Relaxed structures: Fm-3m HfC(100) on Fm-3m ErAs(100)

8 cells of HfC(100) on 5 of ErAs(100), with [010] along [01-3]; the film is strained by −2.1% and −2.1% in the plane and +0.8% along its normal. The learned potential PET-MAD placed the film on the substrate, for up to three pairs of terminations. DFT then relaxed up to 6 Å on each side of the interface, with the rest of the substrate held and the rest of the film rigid, and the same atoms of each slab alone.

The interface (25 As, 40 C, 25 Er and 40 Hf atoms), relaxed in r2SCAN+rVV10:
130
Lattice="4.0578 8.1156 0 -8.1156 4.0578 0 0 0 38.4" pbc="T T F"
As -2.031 2.033 7.281
As -6.089 6.09 7.281
As -2.031 6.09 7.281
As 2.027 6.091 7.281
As -2.031 10.148 7.281
Er -0.004 0.005 7.428
Er -4.061 4.063 7.428
Er -0.004 4.063 7.428
Er -4.061 8.12 7.428
Er -0.004 8.12 7.428
Er -2.031 2.031 10.232
Er -6.089 6.089 10.232
Er -2.031 6.089 10.232
Er 2.027 6.089 10.232
Er -2.031 10.146 10.232
As -0.004 0.002 10.264
As -4.062 4.06 10.264
As -0.004 4.06 10.264
As -4.061 8.118 10.264
As -0.004 8.118 10.264
Er 0 0 13.154
As -2.029 2.029 13.154
Er -4.058 4.058 13.154
Er 0 4.058 13.154
As -6.087 6.087 13.154
As -2.029 6.087 13.154
As 2.029 6.087 13.154
Er -4.058 8.116 13.154
Er 0 8.116 13.154
As -2.029 10.145 13.154
As 0.006 0.011 16.017
Er -2.019 2.009 16.026
As 0.003 4.043 16.027
As -4.049 4.053 16.008
Er -6.078 6.111 16.025
Er -2.002 6.084 16.027
Er 2.029 6.083 15.992
As -4.04 8.117 16.018
As -0.008 8.12 16.027
Er -2.047 10.143 16.023
Er -4.018 4.056 18.758
As 2.023 6.098 18.8
Er 0.145 4.022 18.922
As -1.981 6.015 18.924
As -5.983 6.128 18.902
Er -0.045 7.992 18.893
Er 3.967 8.143 18.865
Er -4.044 8.241 18.892
As -2.075 10.216 18.932
As -2.067 1.971 18.954
C 0.803 4.04 21.607
Hf 1.914 6.063 21.608
C -4.184 9.017 21.639
C -0.101 7.157 21.65
C 2.998 8.072 21.68
Hf -0.14 1.998 21.805
C -6.228 4.982 21.849
Hf -1.206 5.086 21.789
C -3.234 6.05 21.842
Hf -5.242 7.01 21.776
Hf -2.144 8.087 21.81
Hf 0.927 9.162 21.828
Hf -3.113 11.087 21.815
C -2.178 3.084 21.858
C -1.077 10.116 21.872
Hf -4.196 4.028 22.015
C 1.902 6.053 24.021
C -0.13 2.004 24.062
Hf -2.136 3.013 24.136
C -4.189 4.032 24.148
Hf 0.886 4.049 24.07
Hf -6.237 5.053 24.133
C -1.134 5.068 24.07
Hf -3.168 6.078 24.13
C -5.226 7.079 24.068
Hf -0.107 7.07 24.076
C -2.156 8.084 24.063
Hf 2.918 8.065 24.078
Hf -4.207 9.095 24.073
C 0.912 9.094 24.082
Hf -1.15 10.094 24.141
C -3.178 11.104 24.08
Hf -0.128 2 26.422
C -2.157 3.014 26.422
Hf -4.186 4.029 26.422
C 0.886 4.029 26.422
C -6.215 5.043 26.422
Hf -1.143 5.043 26.422
C -3.172 6.057 26.422
Hf 1.901 6.057 26.422
Hf -5.2 7.072 26.422
C -0.128 7.072 26.422
Hf -2.157 8.086 26.422
C 2.915 8.086 26.422
C -4.186 9.101 26.422
Hf 0.886 9.101 26.422
C -1.143 10.115 26.422
Hf -3.172 11.13 26.422
Hf -2.157 3.014 28.712
Hf 0.887 4.029 28.712
Hf -6.214 5.043 28.712
Hf -3.171 6.058 28.712
Hf -0.128 7.072 28.712
Hf 2.916 8.087 28.712
Hf -4.186 9.101 28.712
Hf -1.142 10.116 28.712
C -0.129 1.997 28.772
C -4.187 4.026 28.772
C -1.144 5.041 28.772
C 1.899 6.055 28.772
C -5.202 7.07 28.772
C -2.158 8.084 28.772
C 0.885 9.099 28.772
C -3.173 11.127 28.772
Hf -0.129 1.999 30.99
Hf -4.186 4.028 30.99
Hf -1.143 5.042 30.99
Hf 1.9 6.057 30.99
Hf -5.201 7.071 30.99
Hf -2.157 8.086 30.99
Hf 0.886 9.1 30.99
Hf -3.172 11.129 30.99
C -2.157 3.012 31.079
C 0.886 4.026 31.079
C -6.215 5.041 31.079
C -3.172 6.055 31.079
C -0.128 7.07 31.079
C 2.915 8.084 31.079
C -4.186 9.099 31.079
C -1.143 10.113 31.079

The strained slab of Fm-3m HfC(100) alone (40 C and 40 Hf atoms), relaxed in r2SCAN+rVV10:
80
Lattice="4.0578 8.1156 0 -8.1156 4.0578 0 0 0 22.4" pbc="T T F"
C -2.151 3.016 6.532
C 0.892 4.031 6.532
C -6.209 5.045 6.532
C -3.166 6.06 6.532
C -0.122 7.074 6.532
C 2.921 8.089 6.532
C -4.18 9.103 6.532
C -1.137 10.118 6.532
Hf -0.122 2.002 6.611
Hf -4.18 4.031 6.611
Hf -1.137 5.046 6.611
Hf 1.907 6.06 6.611
Hf -5.194 7.075 6.611
Hf -2.151 8.089 6.611
Hf 0.892 9.104 6.611
Hf -3.165 11.133 6.611
C -0.122 2.002 8.848
C -4.18 4.031 8.848
C -1.137 5.046 8.848
C 1.907 6.06 8.848
C -5.194 7.075 8.848
C -2.151 8.089 8.848
C 0.892 9.104 8.848
C -3.166 11.133 8.848
Hf -2.151 3.017 8.89
Hf 0.892 4.031 8.89
Hf -6.209 5.046 8.89
Hf -3.165 6.06 8.89
Hf -0.122 7.075 8.89
Hf 2.921 8.089 8.89
Hf -4.18 9.104 8.89
Hf -1.137 10.118 8.89
Hf -0.122 2.003 11.2
C -2.151 3.017 11.2
Hf -4.18 4.032 11.2
C 0.892 4.032 11.2
C -6.209 5.046 11.2
Hf -1.137 5.046 11.2
C -3.165 6.061 11.2
Hf 1.907 6.061 11.2
Hf -5.194 7.075 11.2
C -0.122 7.075 11.2
Hf -2.151 8.089 11.2
C 2.921 8.089 11.2
C -4.18 9.104 11.2
Hf 0.892 9.104 11.2
C -1.137 10.118 11.2
Hf -3.165 11.133 11.2
C -0.123 2.001 13.55
Hf -2.15 3.018 13.49
C -4.181 4.029 13.55
Hf 0.893 4.032 13.49
Hf -6.208 5.046 13.49
C -1.138 5.044 13.55
Hf -3.165 6.061 13.49
C 1.906 6.058 13.55
C -5.196 7.073 13.55
Hf -0.121 7.075 13.49
C -2.152 8.087 13.55
Hf 2.922 8.09 13.49
Hf -4.179 9.104 13.49
C 0.891 9.102 13.55
Hf -1.136 10.119 13.49
C -3.167 11.131 13.55
Hf -0.122 2.002 15.768
Hf -4.18 4.031 15.768
Hf -1.137 5.045 15.768
Hf 1.907 6.06 15.768
Hf -5.195 7.074 15.768
Hf -2.151 8.089 15.768
Hf 0.892 9.103 15.768
Hf -3.166 11.132 15.768
C -2.151 3.015 15.857
C 0.892 4.029 15.857
C -6.209 5.044 15.857
C -3.165 6.058 15.857
C -0.122 7.073 15.857
C 2.921 8.087 15.857
C -4.18 9.102 15.857
C -1.137 10.116 15.857
